Relaxed structures from a DFT study of an adatom of F on free-standing monolayer GaSe

They can include metastable forms and reference structures, such as a clean host or a free molecule. Learned potentials proposed many of the starting structures, and made any amorphous part.

A slab (FGa72Se72, charge +2, net moment 1 μB), relaxed in r2SCAN+rVV10:
145
Lattice="22.5035 0 0 -11.2517 19.4886 0 0 0 21" pbc="T T F"
Se 3.769 2.177 6.992
Se 7.503 2.166 7
Se 11.253 2.16 7
Se 15.001 2.166 7.004
Se 18.734 2.176 6.996
Se 0 2.296 7.021
Se -1.883 5.412 7.022
Se 1.882 5.412 7.021
Se 5.626 5.415 7.004
Se 9.372 5.411 7.034
Se 13.132 5.41 7.032
Se 16.876 5.414 7.005
Se 0 8.648 7.016
Se -3.755 8.659 6.99
Se 3.754 8.661 6.988
Se 7.495 8.665 7.005
Se 11.252 8.667 7.034
Se 15.008 8.664 7.002
Se -5.63 11.905 6.989
Se -1.882 11.904 7.04
Se 1.883 11.905 7.036
Se 5.628 11.907 6.988
Se 9.375 11.909 7.004
Se 13.127 11.908 7.001
Se 11.25 15.136 6.993
Se -7.507 15.152 7.018
Se -3.762 15.164 7.018
Se 0.001 15.166 7.04
Se 3.763 15.164 7.017
Se 7.506 15.152 7.021
Se -9.264 18.341 7.017
Se 9.263 18.34 7.021
Se -5.624 18.414 7.017
Se -1.874 18.411 6.988
Se 1.875 18.411 6.99
Se 5.624 18.413 7.022
Ga -0.001 0 7.382
Ga 7.522 0.007 8.168
Ga 14.981 0.007 8.172
Ga 3.828 0.065 8.213
Ga 18.675 0.065 8.218
Ga 9.381 3.232 8.164
Ga 13.123 3.234 8.166
Ga 1.97 3.284 8.217
Ga 5.651 3.262 8.175
Ga 16.852 3.263 8.178
Ga 20.533 3.283 8.218
Ga 0 6.49 8.185
Ga 3.765 6.513 8.171
Ga 7.49 6.506 8.165
Ga 11.253 6.495 8.161
Ga 15.013 6.507 8.167
Ga 18.737 6.511 8.173
Ga -5.621 9.746 8.164
Ga -1.884 9.721 8.166
Ga 1.884 9.723 8.166
Ga 5.618 9.749 8.164
Ga 9.363 9.749 8.165
Ga 13.142 9.748 8.165
Ga -3.774 12.993 8.164
Ga 0.002 12.991 8.16
Ga 3.773 12.994 8.166
Ga 7.493 12.971 8.171
Ga 11.252 12.963 8.176
Ga 15.007 12.971 8.169
Ga 9.393 16.14 8.217
Ga 13.109 16.141 8.213
Ga -5.634 16.245 8.181
Ga 5.632 16.244 8.185
Ga -1.888 16.26 8.163
Ga 1.891 16.26 8.165
Ga 0.001 19.484 8.163
Ga 3.78 0.039 10.641
Ga 7.519 0.002 10.599
Ga 14.984 0.002 10.603
Ga 18.723 0.039 10.646
Ga 9.379 3.232 10.599
Ga 13.125 3.233 10.601
Ga 1.923 3.255 10.645
Ga 5.64 3.255 10.613
Ga 16.863 3.256 10.617
Ga 20.579 3.254 10.646
Ga 0 6.488 10.614
Ga 3.76 6.513 10.602
Ga 7.489 6.505 10.6
Ga 11.253 6.495 10.603
Ga 15.014 6.505 10.602
Ga 18.742 6.511 10.604
Ga -5.62 9.747 10.597
Ga -1.884 9.722 10.602
Ga 1.884 9.724 10.601
Ga 5.617 9.749 10.597
Ga 9.363 9.75 10.6
Ga 13.142 9.75 10.6
Ga -3.774 12.993 10.6
Ga 0.002 12.991 10.603
Ga 3.772 12.994 10.601
Ga 7.491 12.976 10.602
Ga 11.252 12.977 10.614
Ga 15.009 12.976 10.6
Ga -5.635 16.246 10.61
Ga 5.633 16.244 10.614
Ga 9.395 16.196 10.645
Ga 13.107 16.195 10.641
Ga -1.888 16.26 10.6
Ga 1.89 16.259 10.601
Ga 0 19.483 10.596
Se 9.373 5.41 11.728
Se 13.131 5.411 11.732
Se 11.252 8.666 11.729
Se -1.882 11.906 11.722
Se 1.882 11.906 11.727
Se -3.754 15.16 11.749
Se 0 15.165 11.721
Se 3.775 2.178 11.814
Se 7.507 2.164 11.766
Se 11.251 2.158 11.76
Se 14.996 2.164 11.769
Se 18.729 2.179 11.818
Se -1.893 5.432 11.768
Se 1.894 5.432 11.768
Se 5.627 5.419 11.764
Se 16.875 5.419 11.769
Se -3.758 8.665 11.773
Se 0 8.659 11.757
Se 3.757 8.665 11.774
Se 7.494 8.666 11.755
Se 15.008 8.665 11.76
Se -5.628 11.902 11.771
Se 5.626 11.902 11.774
Se 9.372 11.906 11.765
Se 13.131 11.906 11.766
Se -7.495 15.133 11.764
Se 7.494 15.133 11.768
Se 11.252 15.131 11.814
Se 3.753 15.159 11.756
Se -5.601 18.413 11.764
Se -1.869 18.411 11.77
Se 1.868 18.411 11.772
Se 5.6 18.412 11.768
Se 0 2.372 11.869
Se -9.198 18.303 11.862
Se 9.197 18.302 11.87
Ga 0.001 0 12.26
F -11.245 19.485 14.012

A slab (FGa72Se72, charge +1), relaxed in r2SCAN+rVV10:
145
Lattice="22.5035 0 0 -11.2517 19.4886 0 0 0 21" pbc="T T F"
Se 3.773 2.178 6.991
Se 7.509 2.17 7.003
Se 11.252 2.167 6.996
Se 14.995 2.17 7.002
Se 18.733 2.178 6.992
Se 0.001 2.295 7.028
Se -1.882 5.416 7.02
Se 1.883 5.415 7.021
Se 5.634 5.418 7.003
Se 9.38 5.415 6.996
Se 13.124 5.415 6.996
Se 16.871 5.418 7.002
Se -3.751 8.665 6.994
Se 0.001 8.657 7.002
Se 3.752 8.665 6.994
Se 7.503 8.661 6.997
Se 11.252 8.658 6.996
Se 15.002 8.661 6.997
Se -5.622 11.907 6.994
Se -1.874 11.909 7
Se 1.876 11.909 7
Se 5.624 11.907 6.994
Se 9.377 11.901 7.002
Se 13.127 11.901 7.003
Se 11.252 15.133 6.993
Se -7.502 15.151 7.02
Se -3.754 15.16 7.003
Se 0.001 15.158 7
Se 3.756 15.16 7.002
Se 7.504 15.151 7.021
Se -9.264 18.342 7.028
Se 9.265 18.341 7.026
Se -5.62 18.411 7.019
Se -1.871 18.405 6.993
Se 1.872 18.405 6.993
Se 5.622 18.411 7.021
Ga 0 0 7.397
Ga 7.53 0.008 8.167
Ga 11.253 0.003 8.16
Ga 14.974 0.009 8.166
Ga 3.837 0.067 8.212
Ga 18.669 0.067 8.212
Ga 1.976 3.288 8.213
Ga 5.659 3.267 8.173
Ga 9.388 3.257 8.163
Ga 13.117 3.257 8.163
Ga 16.846 3.267 8.172
Ga 20.529 3.289 8.213
Ga 0 6.508 8.18
Ga 3.772 6.516 8.167
Ga 7.515 6.502 8.164
Ga 11.252 6.496 8.162
Ga 14.99 6.501 8.163
Ga 18.732 6.516 8.167
Ga -1.876 9.746 8.163
Ga 1.878 9.746 8.163
Ga 5.629 9.743 8.16
Ga 9.379 9.731 8.163
Ga 13.126 9.731 8.163
Ga 16.876 9.743 8.16
Ga -3.749 12.99 8.163
Ga 0.001 12.992 8.162
Ga 3.751 12.99 8.163
Ga 7.495 12.964 8.168
Ga 11.252 12.954 8.173
Ga 15.01 12.964 8.167
Ga 9.392 16.135 8.214
Ga 13.112 16.133 8.212
Ga -5.616 16.235 8.179
Ga -1.872 16.241 8.162
Ga 1.874 16.241 8.163
Ga 5.616 16.235 8.18
Ga 3.789 0.041 10.639
Ga 7.527 0.003 10.597
Ga 11.253 0.001 10.593
Ga 14.977 0.004 10.596
Ga 18.718 0.039 10.638
Ga 1.93 3.259 10.64
Ga 5.648 3.26 10.609
Ga 9.387 3.255 10.595
Ga 13.118 3.256 10.595
Ga 16.857 3.26 10.608
Ga 20.574 3.259 10.64
Ga 0 6.507 10.608
Ga 3.767 6.516 10.597
Ga 7.513 6.501 10.596
Ga 11.252 6.496 10.595
Ga 14.992 6.5 10.595
Ga 18.737 6.516 10.597
Ga -5.626 9.743 10.593
Ga -1.876 9.747 10.595
Ga 1.877 9.747 10.596
Ga 5.628 9.743 10.593
Ga 9.379 9.732 10.595
Ga 13.126 9.733 10.596
Ga -3.748 12.989 10.595
Ga 0 12.992 10.593
Ga 3.749 12.989 10.595
Ga 7.493 12.968 10.598
Ga 11.252 12.966 10.61
Ga 15.013 12.968 10.597
Ga -5.617 16.235 10.607
Ga -1.871 16.24 10.595
Ga 1.873 16.24 10.595
Ga 5.617 16.235 10.607
Ga 9.395 16.189 10.64
Ga 13.112 16.187 10.639
Se 3.778 2.181 11.811
Se 7.514 2.168 11.758
Se 11.252 2.165 11.756
Se 14.991 2.168 11.758
Se 18.726 2.18 11.809
Se -1.892 5.437 11.758
Se 1.893 5.437 11.757
Se 5.635 5.423 11.759
Se 9.381 5.415 11.759
Se 13.124 5.416 11.759
Se 16.87 5.422 11.758
Se -3.753 8.671 11.759
Se 0 8.667 11.76
Se 3.754 8.67 11.76
Se 7.501 8.662 11.756
Se 11.252 8.658 11.759
Se 15.004 8.662 11.756
Se -5.619 11.902 11.76
Se -1.874 11.91 11.755
Se 1.875 11.91 11.755
Se 5.62 11.902 11.76
Se 9.373 11.898 11.759
Se 13.132 11.898 11.759
Se -7.489 15.131 11.758
Se 7.49 15.131 11.757
Se 11.253 15.126 11.81
Se -3.745 15.155 11.759
Se 0.001 15.156 11.754
Se 3.746 15.155 11.76
Se -5.596 18.409 11.757
Se -1.865 18.404 11.759
Se 1.867 18.404 11.76
Se 5.598 18.41 11.756
Se 0.001 2.371 11.856
Se -9.197 18.303 11.855
Se 9.2 18.304 11.857
Ga 0.002 0.001 12.251
F -11.248 19.485 14.009

A slab (FGa72Se72, net moment 1 μB), relaxed in r2SCAN+rVV10:
145
Lattice="22.5035 0 0 -11.2517 19.4886 0 0 0 21" pbc="T T F"
Se 3.75 2.165 7.025
Se 7.5 2.168 7.011
Se 11.252 2.166 7.005
Se 15.005 2.168 7.01
Se 18.756 2.165 7.024
Se -1.877 5.411 7.024
Se 1.878 5.411 7.024
Se 5.628 5.411 7.011
Se 9.378 5.414 7.004
Se 13.127 5.414 7.004
Se 16.877 5.411 7.01
Se -3.75 8.664 7.002
Se 0.001 8.659 7.008
Se 3.751 8.663 7.002
Se 7.502 8.662 7.005
Se 11.252 8.661 7.004
Se 15.002 8.662 7.005
Se -5.625 11.91 7.002
Se -1.875 11.91 7.006
Se 1.876 11.91 7.006
Se 5.625 11.909 7.001
Se 9.38 11.91 7.01
Se 13.125 11.911 7.011
Se -7.505 15.159 7.026
Se -3.753 15.16 7.009
Se 0 15.159 7.006
Se 3.753 15.159 7.007
Se 7.505 15.157 7.023
Se 11.253 15.16 7.025
Se -5.628 18.41 7.026
Se -1.874 18.406 7.002
Se 1.874 18.406 7.001
Se 5.627 18.409 7.024
Se 0.001 2.174 7.067
Se -9.37 18.403 7.069
Se 9.37 18.402 7.066
Ga 3.762 0.007 8.196
Ga 7.511 0.003 8.17
Ga 11.252 0 8.163
Ga 14.993 0.003 8.169
Ga 18.742 0.006 8.193
Ga 5.628 3.25 8.177
Ga 16.876 3.25 8.177
Ga 1.888 3.255 8.195
Ga 9.379 3.251 8.166
Ga 13.126 3.251 8.166
Ga 20.618 3.255 8.195
Ga -3.757 6.504 8.169
Ga 0.001 6.499 8.177
Ga 3.758 6.504 8.169
Ga 7.505 6.497 8.166
Ga 11.252 6.497 8.165
Ga 15 6.497 8.166
Ga -5.625 9.745 8.163
Ga -1.876 9.744 8.166
Ga 1.877 9.744 8.166
Ga 5.626 9.745 8.163
Ga 9.378 9.742 8.166
Ga 13.127 9.742 8.166
Ga -7.498 12.984 8.17
Ga -3.751 12.993 8.167
Ga 0 12.993 8.165
Ga 3.752 12.992 8.166
Ga 7.499 12.983 8.169
Ga 11.252 12.99 8.177
Ga -5.623 16.24 8.179
Ga -1.875 16.242 8.166
Ga 1.876 16.242 8.166
Ga 5.624 16.239 8.177
Ga 9.376 16.228 8.194
Ga 13.127 16.229 8.196
Ga -0.002 0.001 8.256
Ga 3.768 0.029 10.624
Ga 7.517 0.001 10.599
Ga 11.252 -0.001 10.595
Ga 14.988 0.001 10.598
Ga 18.736 0.028 10.622
Ga 20.595 3.249 10.623
Ga 1.911 3.251 10.623
Ga 5.636 3.254 10.611
Ga 9.38 3.251 10.598
Ga 13.125 3.251 10.597
Ga 16.87 3.253 10.61
Ga -3.758 6.509 10.599
Ga 0.001 6.5 10.607
Ga 3.76 6.51 10.599
Ga 7.506 6.498 10.598
Ga 11.252 6.497 10.596
Ga 14.999 6.498 10.597
Ga -5.624 9.745 10.595
Ga -1.875 9.745 10.598
Ga 1.876 9.745 10.598
Ga 5.626 9.745 10.595
Ga 9.378 9.741 10.598
Ga 13.127 9.741 10.598
Ga -7.494 12.98 10.599
Ga -3.75 12.992 10.599
Ga 0 12.993 10.596
Ga 3.751 12.992 10.598
Ga 7.495 12.979 10.599
Ga 11.252 12.982 10.61
Ga -5.623 16.24 10.609
Ga -1.874 16.241 10.599
Ga 1.875 16.241 10.598
Ga 5.623 16.239 10.607
Ga 9.392 16.21 10.622
Ga 13.111 16.212 10.624
Se 3.768 2.176 11.801
Se 7.511 2.167 11.762
Se 11.253 2.165 11.756
Se 14.994 2.167 11.761
Se 18.737 2.174 11.799
Se -1.889 5.433 11.761
Se 1.891 5.434 11.761
Se 5.632 5.421 11.762
Se 9.38 5.415 11.758
Se 13.125 5.415 11.758
Se 16.873 5.42 11.761
Se -3.753 8.669 11.76
Se 0.001 8.667 11.761
Se 3.754 8.67 11.76
Se 7.501 8.662 11.756
Se 11.252 8.659 11.758
Se 15.004 8.662 11.756
Se -5.62 11.904 11.761
Se -1.874 11.911 11.756
Se 1.875 11.911 11.756
Se 5.621 11.904 11.76
Se 9.373 11.902 11.762
Se 13.131 11.902 11.762
Se -7.492 15.136 11.761
Se 7.492 15.136 11.76
Se 11.251 15.138 11.8
Se -3.746 15.156 11.761
Se 0 15.157 11.756
Se 3.746 15.155 11.761
Se -5.602 18.41 11.761
Se -1.867 18.405 11.761
Se 1.868 18.405 11.76
Se 5.602 18.409 11.759
Se 0.002 2.381 11.895
Se -9.191 18.301 11.898
Se 9.188 18.296 11.895
Ga 22.501 0 12.229
F 22.49 0.002 13.999

A slab (FGa72Se72, charge +1), relaxed in HSE06:
145
Lattice="22.6561 0 0 -11.328 19.6207 0 0 0 21" pbc="T T F"
Se 3.798 2.193 6.974
Se 7.561 2.184 6.977
Se 11.328 2.181 6.974
Se 15.095 2.185 6.977
Se 18.858 2.193 6.975
Se 0 2.311 6.979
Se -1.895 5.451 7.001
Se 1.895 5.45 7.001
Se 5.673 5.456 6.977
Se 9.443 5.452 6.973
Se 13.213 5.452 6.973
Se 16.984 5.456 6.977
Se -3.777 8.724 6.971
Se 0 8.715 6.98
Se 3.777 8.724 6.971
Se 7.553 8.72 6.974
Se 11.328 8.717 6.973
Se 15.104 8.72 6.974
Se -5.661 11.988 6.971
Se -1.888 11.99 6.978
Se 1.889 11.99 6.978
Se 5.661 11.988 6.972
Se 9.439 11.981 6.978
Se 13.217 11.981 6.977
Se 11.328 15.235 6.975
Se -7.555 15.255 7
Se -3.78 15.263 6.979
Se 0.001 15.261 6.978
Se 3.78 15.263 6.98
Se 7.555 15.254 7.001
Se -9.327 18.465 6.974
Se -5.66 18.536 6.999
Se -1.884 18.529 6.971
Se 1.884 18.529 6.971
Se 5.66 18.537 7.001
Se 9.326 18.465 6.978
Ga 0 -0.001 7.297
Ga 7.581 0.009 8.137
Ga 11.328 0.003 8.13
Ga 15.075 0.01 8.138
Ga 5.702 3.292 8.141
Ga 9.452 3.279 8.133
Ga 13.205 3.279 8.133
Ga 16.954 3.292 8.143
Ga 7.565 6.546 8.133
Ga 11.328 6.54 8.132
Ga 15.091 6.546 8.133
Ga 3.799 6.561 8.138
Ga 18.857 6.561 8.138
Ga -1.889 9.812 8.133
Ga 1.89 9.812 8.134
Ga 5.667 9.809 8.131
Ga 9.442 9.796 8.133
Ga 13.214 9.796 8.133
Ga 16.99 9.809 8.13
Ga 11.328 13.037 8.142
Ga -3.775 13.078 8.133
Ga 0 13.081 8.133
Ga 3.775 13.078 8.134
Ga 7.546 13.051 8.139
Ga 15.111 13.051 8.137
Ga -5.653 16.345 8.15
Ga -1.885 16.351 8.133
Ga 1.886 16.351 8.134
Ga 3.855 0.062 8.181
Ga 18.801 0.064 8.182
Ga 1.983 3.306 8.182
Ga 20.674 3.307 8.183
Ga 0 6.553 8.151
Ga 5.653 16.344 8.152
Ga 9.455 16.25 8.183
Ga 13.2 16.252 8.181
Ga 3.806 0.035 10.634
Ga 7.577 0.005 10.592
Ga 11.328 0.002 10.588
Ga 15.079 0.006 10.593
Ga 18.85 0.037 10.634
Ga 1.936 3.278 10.635
Ga 5.691 3.285 10.602
Ga 9.45 3.278 10.59
Ga 13.206 3.278 10.59
Ga 16.966 3.285 10.604
Ga 20.72 3.278 10.636
Ga 7.564 6.545 10.59
Ga 11.328 6.54 10.589
Ga 15.093 6.545 10.59
Ga 0 6.551 10.603
Ga 3.794 6.56 10.593
Ga 18.863 6.56 10.593
Ga -5.665 9.81 10.588
Ga -1.889 9.813 10.591
Ga 1.89 9.813 10.591
Ga 5.666 9.81 10.588
Ga 9.442 9.798 10.59
Ga 13.215 9.798 10.59
Ga 11.329 13.05 10.603
Ga -3.774 13.078 10.59
Ga 0 13.081 10.589
Ga 3.775 13.078 10.591
Ga 7.544 13.057 10.594
Ga 15.113 13.056 10.592
Ga -5.654 16.346 10.602
Ga 5.654 16.345 10.604
Ga 9.458 16.306 10.635
Ga 13.2 16.307 10.634
Ga -1.885 16.351 10.59
Ga 1.885 16.351 10.591
Se 7.565 2.183 11.748
Se 11.328 2.18 11.744
Se 15.091 2.184 11.749
Se -1.905 5.47 11.744
Se 1.905 5.47 11.743
Se 5.674 5.46 11.748
Se 9.444 5.452 11.747
Se 13.212 5.453 11.747
Se 16.983 5.46 11.749
Se -3.779 8.729 11.748
Se 0 8.726 11.749
Se 3.78 8.729 11.749
Se 7.552 8.72 11.745
Se 11.328 8.716 11.747
Se 15.105 8.721 11.744
Se -5.658 11.984 11.748
Se -1.887 11.991 11.743
Se 1.887 11.991 11.743
Se 5.659 11.984 11.749
Se 9.437 11.978 11.749
Se 13.221 11.978 11.748
Se -7.543 15.237 11.742
Se 7.543 15.237 11.744
Se -3.771 15.258 11.748
Se 0 15.26 11.743
Se 3.771 15.258 11.75
Se -5.638 18.535 11.743
Se -1.879 18.529 11.748
Se 1.879 18.53 11.748
Se 5.639 18.536 11.743
Se 3.804 2.195 11.788
Se 18.852 2.196 11.79
Se 11.329 15.229 11.788
Se 0.001 2.382 11.857
Se -9.264 18.429 11.859
Se 9.267 18.431 11.856
Ga 0.001 0.001 12.273
F -11.326 19.618 14.029

A slab (FGa72Se72, net moment 1 μB), relaxed in HSE06:
145
Lattice="22.6561 0 0 -11.328 19.6207 0 0 0 21" pbc="T T F"
Se 0 2.205 7.001
Se 3.774 2.179 6.998
Se 7.551 2.182 6.981
Se 11.328 2.18 6.977
Se 15.104 2.182 6.98
Se 18.882 2.179 6.998
Se -1.891 5.448 6.999
Se 1.891 5.448 6.999
Se 5.665 5.448 6.981
Se 16.99 5.449 6.98
Se 9.44 5.451 6.976
Se 13.215 5.451 6.975
Se -3.776 8.722 6.975
Se 0 8.718 6.98
Se 3.775 8.722 6.975
Se 7.552 8.72 6.978
Se 11.327 8.72 6.976
Se 15.104 8.721 6.977
Se -5.663 11.99 6.975
Se -1.888 11.99 6.979
Se 1.888 11.99 6.98
Se 5.662 11.99 6.975
Se 9.442 11.99 6.981
Se 13.213 11.99 6.981
Se -7.556 15.259 6.998
Se -3.778 15.261 6.98
Se 0 15.261 6.979
Se 3.777 15.261 6.98
Se 7.555 15.259 6.999
Se 11.328 15.263 6.998
Se -9.419 18.518 7.002
Se -5.665 18.535 6.998
Se -1.887 18.53 6.974
Se 1.886 18.53 6.974
Se 5.664 18.535 6.998
Se 9.418 18.518 7.001
Ga -0.001 0 8.143
Ga 7.562 0.003 8.135
Ga 11.328 -0.001 8.129
Ga 15.093 0.003 8.134
Ga 5.668 3.272 8.14
Ga 9.441 3.272 8.131
Ga 13.214 3.272 8.13
Ga 16.988 3.273 8.139
Ga 0 6.544 8.143
Ga 3.783 6.547 8.136
Ga 7.554 6.541 8.131
Ga 11.328 6.54 8.129
Ga 15.101 6.541 8.131
Ga 18.872 6.547 8.135
Ga -5.664 9.811 8.129
Ga -1.889 9.81 8.132
Ga 1.888 9.81 8.133
Ga 5.663 9.811 8.13
Ga 9.441 9.808 8.131
Ga 13.215 9.808 8.131
Ga -3.777 13.08 8.132
Ga 0 13.08 8.132
Ga 3.776 13.08 8.132
Ga 7.549 13.07 8.136
Ga 11.328 13.076 8.14
Ga 15.106 13.07 8.135
Ga -5.661 16.349 8.143
Ga 5.66 16.349 8.143
Ga -1.888 16.351 8.132
Ga 1.888 16.351 8.132
Ga 3.781 0.003 8.156
Ga 18.874 0.003 8.155
Ga 1.892 3.272 8.156
Ga 20.763 3.273 8.155
Ga 9.439 16.346 8.156
Ga 13.216 16.345 8.156
Ga 3.785 0.025 10.611
Ga 7.565 0.001 10.589
Ga 11.328 -0.001 10.585
Ga 15.09 0.002 10.588
Ga 18.871 0.025 10.611
Ga 1.914 3.266 10.611
Ga 5.675 3.277 10.597
Ga 9.442 3.273 10.587
Ga 13.213 3.273 10.587
Ga 16.98 3.277 10.596
Ga 20.741 3.266 10.611
Ga 0 6.544 10.597
Ga 7.555 6.542 10.587
Ga 11.328 6.54 10.586
Ga 15.1 6.542 10.587
Ga -3.785 6.552 10.589
Ga 3.783 6.552 10.59
Ga -5.663 9.811 10.586
Ga -1.889 9.811 10.589
Ga 1.888 9.811 10.59
Ga 5.662 9.811 10.587
Ga 9.44 9.807 10.587
Ga 13.215 9.807 10.587
Ga -7.547 13.068 10.589
Ga -3.776 13.08 10.589
Ga 0 13.081 10.587
Ga 3.775 13.08 10.589
Ga 7.546 13.068 10.589
Ga 11.328 13.068 10.597
Ga -5.661 16.349 10.597
Ga 5.66 16.349 10.597
Ga 9.457 16.331 10.611
Ga 13.199 16.331 10.611
Ga -1.888 16.351 10.589
Ga 1.887 16.351 10.589
Se 7.56 2.181 11.745
Se 11.328 2.18 11.738
Se 15.095 2.182 11.744
Se -1.902 5.465 11.74
Se 1.901 5.465 11.74
Se 5.669 5.456 11.745
Se 9.442 5.452 11.74
Se 13.213 5.452 11.74
Se 16.986 5.457 11.744
Se -3.779 8.727 11.744
Se 0 8.725 11.746
Se 3.778 8.727 11.745
Se 7.551 8.721 11.739
Se 11.328 8.718 11.74
Se 15.104 8.721 11.739
Se -5.66 11.985 11.744
Se -1.888 11.991 11.74
Se 1.887 11.991 11.74
Se 5.659 11.985 11.744
Se 9.437 11.983 11.745
Se 13.219 11.983 11.745
Se -7.546 15.242 11.74
Se 7.546 15.242 11.74
Se -3.772 15.258 11.745
Se 0 15.26 11.74
Se 3.772 15.259 11.745
Se -5.644 18.535 11.74
Se -1.881 18.53 11.744
Se 1.881 18.53 11.743
Se 5.644 18.535 11.739
Se 3.792 2.19 11.774
Se 18.863 2.19 11.773
Se 11.328 15.242 11.774
Se -0.001 2.392 11.893
Se -9.256 18.425 11.895
Se 9.256 18.426 11.894
Ga 0 0 12.257
F 0 0.001 14.026

A slab (FGa72Se72, charge -1), relaxed in r2SCAN+rVV10:
145
Lattice="22.5035 0 0 -11.2517 19.4886 0 0 0 21" pbc="T T F"
Se 7.49 2.166 7.326
Se 11.252 2.167 7.308
Se 15.013 2.166 7.325
Se -1.869 5.401 7.337
Se 1.869 5.401 7.338
Se 5.621 5.404 7.326
Se 9.375 5.413 7.308
Se 13.129 5.413 7.308
Se 16.883 5.404 7.325
Se -3.749 8.66 7.304
Se 0 8.653 7.323
Se 3.749 8.66 7.305
Se 7.503 8.661 7.308
Se 11.252 8.664 7.308
Se 15.001 8.661 7.307
Se -5.627 11.912 7.304
Se -1.876 11.91 7.307
Se 1.876 11.909 7.306
Se 5.627 11.912 7.304
Se 9.383 11.919 7.325
Se 13.121 11.919 7.325
Se -7.509 15.169 7.337
Se -3.758 15.162 7.323
Se 0 15.158 7.306
Se 3.758 15.162 7.322
Se 7.509 15.169 7.336
Se -5.64 18.407 7.337
Se -1.878 18.406 7.304
Se 1.877 18.405 7.304
Se 5.639 18.407 7.336
Se 3.733 2.156 7.359
Se 18.77 2.156 7.358
Se 11.252 15.178 7.358
Se 0 2.062 7.573
Se -9.466 18.458 7.572
Se 9.466 18.458 7.572
Ga 3.753 -0.001 8.549
Ga 11.252 -0.002 8.461
Ga 18.75 -0.001 8.548
Ga 5.606 3.237 8.499
Ga 9.372 3.246 8.47
Ga 13.131 3.246 8.469
Ga 16.897 3.237 8.498
Ga -1.876 3.251 8.549
Ga -3.744 6.496 8.476
Ga 0 6.486 8.498
Ga 3.744 6.496 8.477
Ga 7.497 6.494 8.47
Ga 11.252 6.496 8.465
Ga 15.007 6.494 8.469
Ga -5.624 9.745 8.461
Ga -1.877 9.743 8.468
Ga 1.877 9.743 8.468
Ga 5.624 9.745 8.461
Ga 9.377 9.749 8.469
Ga 13.127 9.749 8.469
Ga -7.499 12.998 8.476
Ga -3.753 12.992 8.468
Ga 0 12.992 8.464
Ga 3.753 12.992 8.468
Ga 7.498 12.998 8.476
Ga 11.252 13.016 8.498
Ga -9.374 16.239 8.548
Ga -5.635 16.246 8.498
Ga -1.876 16.243 8.468
Ga 1.876 16.243 8.468
Ga 5.635 16.246 8.497
Ga 9.374 16.239 8.548
Ga -3.754 19.484 8.476
Ga 3.754 19.483 8.476
Ga 1.876 3.251 8.55
Ga 0 0 9.137
Ga 11.252 -0.002 10.891
Ga 5.606 3.237 10.933
Ga 9.374 3.248 10.9
Ga 13.13 3.248 10.9
Ga 16.897 3.237 10.932
Ga -3.755 6.518 10.906
Ga 0 6.501 10.933
Ga 3.755 6.518 10.907
Ga 7.5 6.494 10.9
Ga 11.252 6.496 10.896
Ga 15.004 6.494 10.9
Ga -5.624 9.745 10.891
Ga -1.878 9.748 10.899
Ga 1.878 9.748 10.9
Ga 5.624 9.745 10.892
Ga 9.377 9.747 10.9
Ga 13.126 9.747 10.9
Ga -7.484 12.978 10.906
Ga -3.749 12.988 10.899
Ga 0 12.992 10.895
Ga 3.748 12.988 10.899
Ga 7.484 12.978 10.906
Ga 11.252 13.015 10.932
Ga -5.622 16.239 10.932
Ga -1.871 16.241 10.899
Ga 1.871 16.241 10.899
Ga 5.622 16.238 10.932
Ga -3.729 19.482 10.907
Ga 3.73 19.482 10.906
Ga -1.892 3.295 10.969
Ga 1.892 3.295 10.97
Ga -9.344 16.202 10.968
Ga 9.344 16.203 10.968
Ga -7.452 19.48 10.968
Ga 7.452 19.48 10.967
Ga 0.001 0 11.847
Se 3.758 2.17 12.131
Se 7.511 2.164 12.065
Se 11.252 2.164 12.053
Se 14.992 2.164 12.064
Se 18.745 2.17 12.13
Se 5.63 5.423 12.065
Se 9.379 5.415 12.057
Se 13.125 5.415 12.057
Se 16.874 5.423 12.065
Se -1.904 5.482 12.103
Se 1.904 5.482 12.103
Se -3.759 8.681 12.062
Se 0 8.684 12.063
Se 3.759 8.681 12.062
Se 7.5 8.662 12.053
Se 11.252 8.659 12.057
Se 15.003 8.662 12.053
Se -5.613 11.893 12.062
Se -1.872 11.912 12.056
Se 1.871 11.912 12.056
Se 5.613 11.893 12.062
Se 9.37 11.902 12.064
Se 13.133 11.902 12.064
Se -7.457 15.098 12.102
Se -3.732 15.147 12.063
Se 3.732 15.147 12.062
Se 7.456 15.098 12.102
Se 11.251 15.15 12.13
Se 0 15.154 12.056
Se -5.552 18.397 12.102
Se -1.854 18.403 12.062
Se 1.855 18.403 12.061
Se 5.552 18.397 12.101
Se 0 2.449 12.217
Se -9.13 18.264 12.216
Se 9.131 18.265 12.216
F 0 -0.001 13.696
